Relaxed structures from a DFT study of the etch step (*O)SiF3 + H2O(g) + H2O(g) → *OH + H2O(g) + SiF3(OH)(g) (H2O breaking the last Si-O back bond, with a second H2O as the proton's relay; once the site has reacted with 2 HF) on amorphous SiO2 with 4.1 OH per nm²

They can include metastable forms, forms that only their symmetry keeps from distorting, and reference structures, such as a clean host or a free molecule. Many lattices were held, and may come from another functional. Learned potentials proposed many of the starting structures, and made any amorphous part.

A slab (3 F, 17 H, 61 O and 29 Si atoms), relaxed in r2SCAN+rVV10 with the first 34 atoms held:
110
Lattice="12.0481 0 0 -0.1842 12.0409 0 0 0 30" pbc="T T F"
H 6.495 8.504 6
H 1.397 2.37 6.221
H 5.891 4.253 6.189
H 11.44 11.547 6.235
O 0.269 11.591 6.618
O 0.771 2.226 6.933
O 8.161 3.645 7.092
H 10.633 4.226 7.212
Si 6.606 3.958 7.436
Si 6.571 8.685 7.449
Si 0.771 0.764 7.654
O 7.192 10.182 7.744
H 2.94 4.14 7.884
Si 9.444 3.98 8.027
O 5.941 2.668 8.148
O 7.549 7.546 8.092
O 5.076 8.57 8.086
O 2.237 0.405 8.21
O 6.488 5.182 8.481
O 9.145 0.083 8.704
O 11.695 0.874 8.784
O 9.067 5.368 8.81
O 3.884 10.753 8.875
O 9.703 2.679 8.951
Si 7.654 6.183 8.968
Si 7.948 10.878 9.001
Si 3.326 0.06 9.346
Si 10.2 1.178 9.301
Si 4.285 9.267 9.312
O 8.806 9.659 9.647
O 2.968 8.441 9.835
O 6.863 11.426 10.101
O 5.329 9.28 10.562
O 2.308 11.819 10.685
Si 2.961 4.267 9.346
O 2.974 5.865 9.491
O 4.483 1.149 9.658
Si 5.351 2.515 9.65
O 4.336 3.714 10
O 1.739 3.551 10.163
O 7.324 6.467 10.522
Si 2.86 7.019 10.587
O 6.584 2.64 10.694
O 10.272 1.056 10.906
Si 9.243 9.513 11.205
O 1.442 6.788 11.339
O 10.772 9.919 11.437
O 4.166 7.034 11.567
O 11.728 3.104 11.74
Si 1.297 3.242 11.706
O 9.008 8.02 11.744
Si 7.135 11.538 11.703
O 9.04 3.165 11.887
Si 7.68 7.12 11.944
Si 4.983 8.405 11.918
Si 10.389 2.236 12.021
Si 7.541 2.524 11.997
O 8.298 10.49 12.087
Si 2.04 0.254 12.157
O 7.827 0.944 12.152
O 2.02 1.881 12.246
O 0.352 11.757 12.314
O 6.434 8.013 12.512
O 1.731 4.516 12.635
Si 11.587 10.434 12.731
O 5.901 11.263 12.724
Si 1.223 6.058 12.779
O 4.022 9.235 12.906
O 8.004 6.027 13.068
O 0.493 9.212 13.171
O 6.764 3.01 13.332
O 2.782 11.577 13.278
O 11.748 6.064 13.352
O 10.456 1.577 13.485
O 2.031 7.051 13.799
H 7.188 3.656 13.945
O 10.594 10.966 13.916
Si 3.408 10.262 14
H 6.522 1.545 14.388
Si 1.248 8.382 14.354
Si 6.021 11.305 14.36
Si 10.846 0.431 14.563
H 8.076 10.455 14.604
Si 8.242 6.162 14.671
O 6.541 0.737 14.949
Si 11.348 6.403 14.918
O 2.344 9.437 14.92
O 7.173 10.261 14.901
O 4.623 10.759 14.948
O 9.757 6.634 14.985
H 7.054 8.06 14.977
O 0.309 0.623 15.122
O 7.93 4.645 15.141
O 0.095 7.784 15.334
O 7.229 7.201 15.382
O 9.713 0.487 15.723
H 0.422 1.329 15.768
O 11.841 5.252 15.933
H 8.216 4.217 15.96
H 11.384 4.411 16.049
H 7.276 0.747 16.57
F 10.833 2.443 16.669
H 7.463 9.819 16.792
F 8.549 2.823 16.895
Si 9.488 1.504 16.992
O 7.871 0.651 17.352
H 7.744 11.703 17.555
O 7.603 10.135 17.699
H 8.298 9.589 18.078
F 9.998 1.019 18.414

A slab (3 F, 17 H, 61 O and 29 Si atoms), relaxed in r2SCAN+rVV10 with the first 34 atoms held:
110
Lattice="12.0481 0 0 -0.1842 12.0409 0 0 0 30" pbc="T T F"
H 6.495 8.504 6
H 1.397 2.37 6.221
H 5.891 4.253 6.189
H 11.44 11.547 6.235
O 0.269 11.591 6.618
O 0.771 2.226 6.933
O 8.161 3.645 7.092
H 10.633 4.226 7.212
Si 6.606 3.958 7.436
Si 6.571 8.685 7.449
Si 0.771 0.764 7.654
O 7.192 10.182 7.744
H 2.94 4.14 7.884
Si 9.444 3.98 8.027
O 5.941 2.668 8.148
O 7.549 7.546 8.092
O 5.076 8.57 8.086
O 2.237 0.405 8.21
O 6.488 5.182 8.481
O 9.145 0.083 8.704
O 11.695 0.874 8.784
O 9.067 5.368 8.81
O 3.884 10.753 8.875
O 9.703 2.679 8.951
Si 7.654 6.183 8.968
Si 7.948 10.878 9.001
Si 3.326 0.06 9.346
Si 10.2 1.178 9.301
Si 4.285 9.267 9.312
O 8.806 9.659 9.647
O 2.968 8.441 9.835
O 6.863 11.426 10.101
O 5.329 9.28 10.562
O 2.308 11.819 10.685
Si 2.954 4.273 9.347
O 2.98 5.871 9.493
O 4.484 1.148 9.655
Si 5.347 2.517 9.65
O 4.324 3.709 9.999
O 1.721 3.581 10.17
O 7.329 6.462 10.524
Si 2.86 7.022 10.591
O 6.577 2.646 10.695
O 10.271 1.056 10.905
Si 9.225 9.507 11.212
O 1.442 6.796 11.341
O 10.741 9.94 11.467
O 4.16 7.043 11.579
Si 1.29 3.258 11.715
Si 7.118 11.549 11.699
O 11.724 3.093 11.765
O 8.999 8.014 11.758
O 9.037 3.166 11.893
Si 4.984 8.411 11.924
Si 10.379 2.23 12.026
Si 7.535 2.526 12
Si 7.676 7.1 11.956
Si 2.037 0.278 12.146
O 7.834 0.946 12.13
O 8.26 10.468 12.106
O 2.039 1.903 12.224
O 0.335 11.797 12.273
O 6.434 8.005 12.514
O 1.709 4.533 12.65
Si 11.606 10.46 12.723
O 5.872 11.279 12.7
Si 1.211 6.078 12.786
O 4.037 9.247 12.924
O 7.995 6.002 13.077
O 0.548 9.251 13.111
O 6.759 3.016 13.33
O 11.731 6.113 13.343
O 2.763 11.587 13.266
O 10.417 1.547 13.485
O 2.019 7.07 13.808
H 7.211 3.618 13.963
H 7.787 9.996 14.031
Si 3.409 10.29 13.997
O 10.687 10.991 13.971
Si 1.252 8.422 14.33
Si 6.031 11.281 14.34
Si 11.015 0.485 14.54
H 6.614 1.465 14.473
Si 8.242 6.094 14.688
O 7.128 10.102 14.738
O 0.505 0.857 14.882
Si 11.332 6.478 14.906
O 2.343 9.467 14.92
O 4.605 10.825 14.946
O 6.739 0.625 14.953
O 9.733 6.656 14.973
H 6.967 7.915 15.12
O 8.031 4.563 15.2
O 0.055 7.88 15.286
O 7.147 7.017 15.422
H 8.751 4.071 15.618
H 0.713 0.98 15.817
O 10.132 0.548 15.93
O 11.867 5.36 15.934
F 10.119 2.943 16.042
H 11.364 4.554 16.091
H 8.096 10.372 16.147
H 9.428 11.659 16.274
O 8.78 10.653 16.799
Si 10.238 1.862 17.273
F 11.763 1.42 17.517
H 8.326 11.155 17.496
O 8.979 1.053 17.967
F 10.255 3.064 18.374
H 8.689 1.499 18.768

A slab (3 F, 17 H, 61 O and 29 Si atoms), relaxed in r2SCAN+rVV10 with the first 34 atoms held:
110
Lattice="12.0481 0 0 -0.1842 12.0409 0 0 0 30" pbc="T T F"
H 6.495 8.504 6
H 1.397 2.37 6.221
H 5.891 4.253 6.189
H 11.44 11.547 6.235
O 0.269 11.591 6.618
O 0.771 2.226 6.933
O 8.161 3.645 7.092
H 10.633 4.226 7.212
Si 6.606 3.958 7.436
Si 6.571 8.685 7.449
Si 0.771 0.764 7.654
O 7.192 10.182 7.744
H 2.94 4.14 7.884
Si 9.444 3.98 8.027
O 5.941 2.668 8.148
O 7.549 7.546 8.092
O 5.076 8.57 8.086
O 2.237 0.405 8.21
O 6.488 5.182 8.481
O 9.145 0.083 8.704
O 11.695 0.874 8.784
O 9.067 5.368 8.81
O 3.884 10.753 8.875
O 9.703 2.679 8.951
Si 7.654 6.183 8.968
Si 7.948 10.878 9.001
Si 3.326 0.06 9.346
Si 10.2 1.178 9.301
Si 4.285 9.267 9.312
O 8.806 9.659 9.647
O 2.968 8.441 9.835
O 6.863 11.426 10.101
O 5.329 9.28 10.562
O 2.308 11.819 10.685
Si 2.963 4.254 9.348
O 2.961 5.855 9.479
Si 5.356 2.51 9.647
O 4.479 1.151 9.654
O 4.341 3.71 10.005
O 1.741 3.538 10.174
O 7.344 6.456 10.534
O 6.622 2.62 10.648
Si 2.866 7.011 10.572
O 10.245 1.033 10.907
Si 9.21 9.542 11.219
O 1.454 6.78 11.337
O 10.754 9.909 11.436
O 4.178 7.012 11.539
Si 1.301 3.215 11.714
Si 7.082 11.56 11.719
O 11.735 3.048 11.77
O 8.987 8.048 11.762
O 9.06 3.135 11.929
Si 4.978 8.393 11.908
Si 10.391 2.186 12.044
Si 7.531 2.561 11.99
Si 7.689 7.114 11.96
O 8.273 10.531 12.089
Si 2.034 0.244 12.15
O 7.736 0.975 12.245
O 2.033 1.868 12.262
O 0.332 11.761 12.261
O 6.413 7.972 12.531
O 1.721 4.497 12.641
O 5.768 11.286 12.619
Si 11.639 10.395 12.683
Si 1.222 6.04 12.762
O 3.993 9.174 12.91
O 8.054 6.046 13.107
O 0.594 9.187 13.061
O 6.694 3.28 13.171
O 11.739 6.075 13.318
O 2.723 11.511 13.261
O 10.457 1.481 13.496
O 2.025 7.002 13.819
H 7.137 3.779 13.885
H 5.727 2.037 13.969
Si 3.398 10.229 13.987
O 10.741 10.871 13.961
Si 5.657 11.814 14.195
O 5.243 1.257 14.301
Si 1.266 8.378 14.306
Si 10.973 0.353 14.53
Si 8.296 6.261 14.702
H 6.846 7.961 14.725
H 7.863 0.262 14.904
Si 11.426 6.391 14.904
O 2.351 9.401 14.929
O 4.603 10.789 14.893
O 7.071 11.555 14.944
O 0.424 0.649 15.058
O 9.844 6.409 15.112
O 7.638 7.675 15.195
F 8.262 2.083 15.341
O 7.639 4.918 15.325
O 0.067 7.844 15.271
H 0.555 1.463 15.555
O 9.878 0.342 15.777
O 0 5.233 15.851
H 8.687 9.529 15.972
H 7.979 4.49 16.128
H 9.401 11.433 16.143
H 0.812 5.424 16.324
F 10.691 2.5 16.432
Si 9.215 1.912 16.631
O 8.96 10.162 16.658
H 8.136 10.416 17.093
F 8.641 3.301 17.329
O 8.783 0.9 17.841
H 8.348 1.353 18.568

A slab (3 F, 17 H, 61 O and 29 Si atoms), relaxed in r2SCAN+rVV10 with the first 34 atoms held:
110
Lattice="12.0481 0 0 -0.1842 12.0409 0 0 0 30" pbc="T T F"
H 6.495 8.504 6
H 1.397 2.37 6.221
H 5.891 4.253 6.189
H 11.44 11.547 6.235
O 0.269 11.591 6.618
O 0.771 2.226 6.933
O 8.161 3.645 7.092
H 10.633 4.226 7.212
Si 6.606 3.958 7.436
Si 6.571 8.685 7.449
Si 0.771 0.764 7.654
O 7.192 10.182 7.744
H 2.94 4.14 7.884
Si 9.444 3.98 8.027
O 5.941 2.668 8.148
O 7.549 7.546 8.092
O 5.076 8.57 8.086
O 2.237 0.405 8.21
O 6.488 5.182 8.481
O 9.145 0.083 8.704
O 11.695 0.874 8.784
O 9.067 5.368 8.81
O 3.884 10.753 8.875
O 9.703 2.679 8.951
Si 7.654 6.183 8.968
Si 7.948 10.878 9.001
Si 3.326 0.06 9.346
Si 10.2 1.178 9.301
Si 4.285 9.267 9.312
O 8.806 9.659 9.647
O 2.968 8.441 9.835
O 6.863 11.426 10.101
O 5.329 9.28 10.562
O 2.308 11.819 10.685
Si 2.955 4.254 9.35
O 2.975 5.854 9.483
Si 5.353 2.512 9.645
O 4.485 1.147 9.659
O 4.33 3.702 10.007
O 1.729 3.541 10.173
O 7.366 6.435 10.55
O 6.62 2.648 10.643
Si 2.873 7.013 10.575
O 10.255 1.034 10.903
Si 9.246 9.539 11.206
O 1.458 6.778 11.33
O 10.79 9.92 11.393
O 4.179 7.022 11.552
Si 1.305 3.214 11.72
O 9.015 8.043 11.739
Si 7.113 11.55 11.713
O 11.743 3.031 11.807
O 9.069 3.146 11.902
Si 4.987 8.399 11.914
Si 7.552 2.552 11.964
Si 7.706 7.128 11.967
Si 10.388 2.173 12.055
O 8.311 10.534 12.076
Si 2.046 0.248 12.154
O 7.756 0.973 12.196
O 2.057 1.872 12.258
O 0.354 11.764 12.301
O 6.433 8.002 12.51
O 1.746 4.496 12.635
Si 11.638 10.396 12.676
O 5.852 11.278 12.702
Si 1.236 6.036 12.754
O 4.007 9.207 12.903
O 0.581 9.175 13.054
O 6.737 3.169 13.23
O 8.059 6.115 13.178
O 11.755 6.046 13.308
O 2.764 11.556 13.275
O 10.398 1.438 13.482
H 7.08 3.95 13.686
O 2.031 7.004 13.814
O 10.693 10.83 13.916
Si 3.398 10.243 13.991
H 6.29 1.731 14.233
Si 1.25 8.372 14.301
Si 5.926 11.462 14.345
Si 10.731 0.281 14.565
Si 8.38 6.558 14.725
O 6.198 0.967 14.836
H 7.636 8.806 14.762
Si 11.464 6.319 14.908
O 2.332 9.412 14.909
O 7.178 10.632 14.944
O 4.591 10.767 14.934
O 8.336 8.162 14.967
H 7.987 11.176 15.074
O 9.892 6.195 15.157
O 0.084 0.594 15.318
O 0.058 7.802 15.259
F 9.075 3.19 15.357
O 9.459 0.194 15.584
O 7.316 5.681 15.574
O 0.096 5.179 15.841
H 0.114 1.351 15.911
H 0.999 5.317 16.133
H 9.273 9.305 16.237
H 7.04 1.504 16.299
H 9.404 11.503 16.252
H 7.546 5.454 16.482
Si 8.77 2.826 16.861
O 9.498 9.963 16.922
O 7.463 1.952 17.062
F 10.083 2.233 17.494
F 8.564 4.208 17.618
H 8.836 9.832 17.609

A slab (3 F, 17 H, 61 O and 29 Si atoms), relaxed in r2SCAN+rVV10 with the first 34 atoms held:
110
Lattice="12.0481 0 0 -0.1842 12.0409 0 0 0 30" pbc="T T F"
H 6.495 8.504 6
H 1.397 2.37 6.221
H 5.891 4.253 6.189
H 11.44 11.547 6.235
O 0.269 11.591 6.618
O 0.771 2.226 6.933
O 8.161 3.645 7.092
H 10.633 4.226 7.212
Si 6.606 3.958 7.436
Si 6.571 8.685 7.449
Si 0.771 0.764 7.654
O 7.192 10.182 7.744
H 2.94 4.14 7.884
Si 9.444 3.98 8.027
O 5.941 2.668 8.148
O 7.549 7.546 8.092
O 5.076 8.57 8.086
O 2.237 0.405 8.21
O 6.488 5.182 8.481
O 9.145 0.083 8.704
O 11.695 0.874 8.784
O 9.067 5.368 8.81
O 3.884 10.753 8.875
O 9.703 2.679 8.951
Si 7.654 6.183 8.968
Si 7.948 10.878 9.001
Si 3.326 0.06 9.346
Si 10.2 1.178 9.301
Si 4.285 9.267 9.312
O 8.806 9.659 9.647
O 2.968 8.441 9.835
O 6.863 11.426 10.101
O 5.329 9.28 10.562
O 2.308 11.819 10.685
Si 2.951 4.281 9.343
O 2.972 5.877 9.497
Si 5.342 2.521 9.65
O 4.479 1.151 9.656
O 4.316 3.712 9.996
O 1.713 3.591 10.159
O 7.331 6.459 10.525
Si 2.854 7.027 10.596
O 6.557 2.663 10.709
O 10.257 1.054 10.904
Si 9.249 9.51 11.203
O 1.432 6.803 11.345
O 10.785 9.896 11.441
O 4.146 7.048 11.589
O 11.697 3.119 11.723
Si 1.264 3.269 11.694
O 8.999 8.021 11.747
Si 7.143 11.518 11.715
O 9.013 3.162 11.881
Si 4.975 8.418 11.927
Si 10.363 2.245 12.003
Si 7.511 2.523 12.013
Si 7.673 7.118 11.95
Si 2.022 0.289 12.133
O 8.354 10.523 12.081
O 7.779 0.943 12.151
O 2.004 1.914 12.218
O 0.325 11.798 12.232
O 6.421 8 12.508
O 1.673 4.534 12.65
Si 11.638 10.443 12.687
Si 1.188 6.082 12.783
O 5.954 11.159 12.76
O 4.013 9.257 12.914
O 8.004 6.026 13.079
O 0.579 9.239 13.093
O 11.703 6.132 13.337
O 2.731 11.599 13.262
O 6.774 3.007 13.367
O 10.44 1.575 13.465
O 2.004 7.05 13.822
H 7.253 3.622 13.962
Si 3.389 10.307 13.987
O 10.763 10.983 13.969
Si 1.261 8.42 14.329
Si 6.081 11.081 14.401
Si 11.027 0.499 14.513
H 6.776 1.26 14.562
Si 8.244 6.156 14.68
O 0.527 0.795 14.898
Si 11.294 6.513 14.888
O 2.34 9.469 14.921
O 6.953 9.836 14.933
O 4.57 10.858 14.931
O 6.897 0.412 15.024
O 9.707 6.829 14.96
O 8.195 4.591 15.117
H 6.92 7.932 15.198
O 0.048 7.897 15.285
H 7.88 9.906 15.277
H 0.702 1.517 15.508
O 7.135 7.019 15.457
H 9.968 10.057 15.472
O 10.067 0.519 15.804
O 11.745 5.373 15.929
H 8.231 4.248 16.017
H 11.269 4.542 16.057
H 9.448 8.772 16.147
O 9.294 9.727 16.092
H 7.609 0.265 16.599
F 10.675 2.741 16.62
F 8.334 2.496 16.854
Si 9.611 1.529 16.994
H 8.454 11.34 17.266
O 8.239 0.184 17.361
F 10.164 1.244 18.446

A slab (3 F, 17 H, 61 O and 29 Si atoms), relaxed in r2SCAN+rVV10 with the first 34 atoms held:
110
Lattice="12.0481 0 0 -0.1842 12.0409 0 0 0 30" pbc="T T F"
H 6.495 8.504 6
H 1.397 2.37 6.221
H 5.891 4.253 6.189
H 11.44 11.547 6.235
O 0.269 11.591 6.618
O 0.771 2.226 6.933
O 8.161 3.645 7.092
H 10.633 4.226 7.212
Si 6.606 3.958 7.436
Si 6.571 8.685 7.449
Si 0.771 0.764 7.654
O 7.192 10.182 7.744
H 2.94 4.14 7.884
Si 9.444 3.98 8.027
O 5.941 2.668 8.148
O 7.549 7.546 8.092
O 5.076 8.57 8.086
O 2.237 0.405 8.21
O 6.488 5.182 8.481
O 9.145 0.083 8.704
O 11.695 0.874 8.784
O 9.067 5.368 8.81
O 3.884 10.753 8.875
O 9.703 2.679 8.951
Si 7.654 6.183 8.968
Si 7.948 10.878 9.001
Si 3.326 0.06 9.346
Si 10.2 1.178 9.301
Si 4.285 9.267 9.312
O 8.806 9.659 9.647
O 2.968 8.441 9.835
O 6.863 11.426 10.101
O 5.329 9.28 10.562
O 2.308 11.819 10.685
Si 2.964 4.268 9.346
O 2.975 5.866 9.491
O 4.482 1.15 9.657
Si 5.352 2.515 9.651
O 4.338 3.715 10
O 1.742 3.552 10.165
O 7.325 6.467 10.522
Si 2.86 7.019 10.587
O 6.585 2.637 10.694
O 10.273 1.056 10.906
Si 9.243 9.513 11.206
O 1.442 6.787 11.338
O 10.771 9.921 11.44
O 4.166 7.034 11.567
O 11.729 3.105 11.737
Si 1.298 3.242 11.707
O 9.008 8.02 11.744
Si 7.135 11.539 11.703
O 9.041 3.166 11.885
Si 7.68 7.119 11.945
Si 4.983 8.405 11.918
Si 10.39 2.237 12.02
Si 7.543 2.523 11.997
O 8.296 10.488 12.089
Si 2.041 0.255 12.157
O 7.83 0.943 12.152
O 2.021 1.882 12.246
O 0.352 11.759 12.313
O 6.434 8.013 12.512
O 1.73 4.517 12.637
Si 11.586 10.438 12.733
O 5.9 11.266 12.724
Si 1.222 6.059 12.779
O 4.023 9.235 12.907
O 8.005 6.026 13.068
O 0.491 9.215 13.173
O 6.764 3.008 13.331
O 11.746 6.068 13.349
O 2.782 11.576 13.277
O 10.458 1.581 13.484
O 2.029 7.052 13.798
H 7.186 3.655 13.945
O 10.594 10.97 13.918
Si 3.407 10.261 14
H 6.527 1.539 14.395
Si 1.247 8.383 14.355
Si 6.022 11.302 14.36
Si 10.848 0.436 14.564
H 8.071 10.434 14.573
Si 8.241 6.161 14.672
Si 11.348 6.402 14.917
O 2.344 9.436 14.921
O 7.174 10.253 14.892
O 4.623 10.759 14.948
O 6.548 0.731 14.954
O 9.757 6.629 14.988
H 7.053 8.061 14.969
O 0.312 0.626 15.12
O 7.924 4.645 15.145
O 0.093 7.784 15.333
O 7.23 7.205 15.378
O 9.718 0.496 15.726
H 0.432 1.336 15.759
O 11.846 5.248 15.924
H 8.204 4.218 15.966
H 11.379 4.415 16.061
H 7.285 0.737 16.586
F 10.828 2.462 16.666
H 7.506 9.803 16.789
F 8.54 2.822 16.907
Si 9.493 1.511 16.996
O 7.884 0.642 17.364
H 7.773 11.693 17.557
O 7.67 10.121 17.691
H 8.394 9.593 18.043
F 10.017 1.025 18.412

A slab (3 F, 17 H, 61 O and 29 Si atoms), relaxed in r2SCAN+rVV10 with the first 34 atoms held:
110
Lattice="12.0481 0 0 -0.1842 12.0409 0 0 0 30" pbc="T T F"
H 6.495 8.504 6
H 1.397 2.37 6.221
H 5.891 4.253 6.189
H 11.44 11.547 6.235
O 0.269 11.591 6.618
O 0.771 2.226 6.933
O 8.161 3.645 7.092
H 10.633 4.226 7.212
Si 6.606 3.958 7.436
Si 6.571 8.685 7.449
Si 0.771 0.764 7.654
O 7.192 10.182 7.744
H 2.94 4.14 7.884
Si 9.444 3.98 8.027
O 5.941 2.668 8.148
O 7.549 7.546 8.092
O 5.076 8.57 8.086
O 2.237 0.405 8.21
O 6.488 5.182 8.481
O 9.145 0.083 8.704
O 11.695 0.874 8.784
O 9.067 5.368 8.81
O 3.884 10.753 8.875
O 9.703 2.679 8.951
Si 7.654 6.183 8.968
Si 7.948 10.878 9.001
Si 3.326 0.06 9.346
Si 10.2 1.178 9.301
Si 4.285 9.267 9.312
O 8.806 9.659 9.647
O 2.968 8.441 9.835
O 6.863 11.426 10.101
O 5.329 9.28 10.562
O 2.308 11.819 10.685
Si 2.943 4.278 9.348
O 2.976 5.874 9.504
Si 5.343 2.522 9.649
O 4.479 1.15 9.662
O 4.307 3.703 9.999
O 1.702 3.593 10.172
O 7.352 6.475 10.527
Si 2.862 7.028 10.6
O 6.573 2.68 10.686
O 10.266 1.049 10.904
Si 9.272 9.529 11.195
O 1.443 6.802 11.35
O 10.821 9.915 11.381
O 4.155 7.054 11.593
Si 1.271 3.275 11.716
Si 7.151 11.52 11.716
O 11.71 3.083 11.789
O 9.015 8.049 11.761
O 9.027 3.149 11.909
Si 4.985 8.425 11.929
Si 10.363 2.213 12.033
Si 7.508 2.537 12.004
Si 7.692 7.134 11.955
Si 2.045 0.303 12.131
O 7.761 0.957 12.139
O 8.403 10.567 12.064
O 2.034 1.924 12.235
O 0.34 11.838 12.302
O 6.431 8.007 12.509
Si 11.658 10.441 12.645
O 1.69 4.542 12.66
Si 1.204 6.092 12.793
O 5.979 11.125 12.761
O 4.004 9.273 12.895
O 0.652 9.27 13.012
O 8.035 6.038 13.076
O 6.733 3.051 13.322
O 11.721 6.136 13.343
O 2.736 11.64 13.299
O 10.418 1.494 13.477
O 2.015 7.075 13.826
O 10.731 10.881 13.926
H 7.215 3.621 13.96
Si 3.429 10.324 13.986
Si 1.277 8.462 14.287
Si 6.133 11.121 14.417
Si 10.811 0.356 14.542
H 6.69 1.312 14.451
Si 8.267 6.139 14.681
O 6.882 0.5 14.948
Si 11.35 6.542 14.901
O 2.341 9.515 14.907
O 7.033 9.892 14.929
O 4.61 10.855 14.928
H 1 0.4 15.016
O 9.748 6.735 15.001
O 8.131 4.574 15.11
O 0.015 8.003 15.205
H 7.005 7.969 15.192
O 0.156 0.765 15.297
O 7.188 7.047 15.45
H 7.924 9.941 15.366
H 10.057 9.646 15.465
O 9.677 0.319 15.678
H 8.272 4.235 15.998
O 11.943 5.523 15.973
H 11.647 4.595 16.124
O 9.343 9.509 16.103
H 11.822 2.343 16.205
H 9.327 8.552 16.239
O 11.225 3.031 16.55
F 8.208 2.225 16.772
Si 8.902 0.822 16.969
H 11.208 2.887 17.503
F 7.667 11.824 17.473
F 9.923 1.03 18.156

A slab (3 F, 17 H, 61 O and 29 Si atoms), relaxed in r2SCAN+rVV10 with the first 34 atoms held:
110
Lattice="12.0481 0 0 -0.1842 12.0409 0 0 0 30" pbc="T T F"
H 6.495 8.504 6
H 1.397 2.37 6.221
H 5.891 4.253 6.189
H 11.44 11.547 6.235
O 0.269 11.591 6.618
O 0.771 2.226 6.933
O 8.161 3.645 7.092
H 10.633 4.226 7.212
Si 6.606 3.958 7.436
Si 6.571 8.685 7.449
Si 0.771 0.764 7.654
O 7.192 10.182 7.744
H 2.94 4.14 7.884
Si 9.444 3.98 8.027
O 5.941 2.668 8.148
O 7.549 7.546 8.092
O 5.076 8.57 8.086
O 2.237 0.405 8.21
O 6.488 5.182 8.481
O 9.145 0.083 8.704
O 11.695 0.874 8.784
O 9.067 5.368 8.81
O 3.884 10.753 8.875
O 9.703 2.679 8.951
Si 7.654 6.183 8.968
Si 7.948 10.878 9.001
Si 3.326 0.06 9.346
Si 10.2 1.178 9.301
Si 4.285 9.267 9.312
O 8.806 9.659 9.647
O 2.968 8.441 9.835
O 6.863 11.426 10.101
O 5.329 9.28 10.562
O 2.308 11.819 10.685
Si 2.96 4.271 9.348
O 2.98 5.869 9.492
Si 5.349 2.515 9.647
O 4.48 1.15 9.657
O 4.331 3.71 10.001
O 1.733 3.574 10.179
O 7.335 6.476 10.522
Si 2.869 7.021 10.588
O 6.587 2.638 10.681
O 10.28 1.044 10.905
Si 9.24 9.514 11.207
O 1.45 6.794 11.341
O 10.774 9.932 11.415
O 4.169 7.037 11.572
Si 1.299 3.25 11.72
Si 7.125 11.538 11.706
O 11.736 3.082 11.769
O 9.01 8.024 11.759
O 9.056 3.155 11.865
Si 4.991 8.409 11.923
Si 10.39 2.218 12.026
Si 7.551 2.529 11.977
Si 7.684 7.114 11.959
O 8.302 10.498 12.09
Si 2.05 0.27 12.152
O 7.82 0.947 12.154
O 2.045 1.897 12.246
O 0.353 11.791 12.317
O 6.437 8.01 12.518
O 1.712 4.528 12.659
Si 11.606 10.443 12.695
O 5.887 11.26 12.713
Si 1.217 6.077 12.779
O 4.011 9.237 12.899
O 8.001 5.999 13.06
O 0.547 9.231 13.095
O 6.795 3.075 13.298
O 11.743 6.114 13.348
O 2.78 11.594 13.28
O 10.434 1.537 13.484
O 2.027 7.056 13.816
H 7.357 3.591 13.94
O 10.629 10.922 13.912
Si 3.425 10.279 13.992
H 6.459 1.619 14.22
Si 1.259 8.421 14.316
H 8.016 10.416 14.405
Si 5.998 11.382 14.361
Si 10.765 0.39 14.558
Si 8.301 6.002 14.66
O 6.289 0.88 14.845
Si 11.298 6.512 14.886
O 9.717 6.76 14.925
O 2.338 9.471 14.911
O 7.2 10.44 14.921
O 8.306 4.426 14.997
O 4.62 10.768 14.953
O 0.138 0.792 15.229
O 0.076 7.88 15.293
O 7.15 6.755 15.511
H 7.127 7.718 15.524
O 9.558 0.356 15.639
H 8.504 3.996 15.883
O 11.603 5.316 15.936
H 0.465 0.302 15.987
H 0.461 5.086 16.15
H 5.965 1.858 16.377
H 5.499 3.309 16.596
O 5.943 2.578 17.038
O 8.557 3.034 17.14
Si 8.961 11.954 17.112
H 7.584 2.877 17.268
F 9.207 10.413 17.307
F 7.642 0.21 17.431
H 8.908 3.36 17.973
F 10.043 0.633 18.184
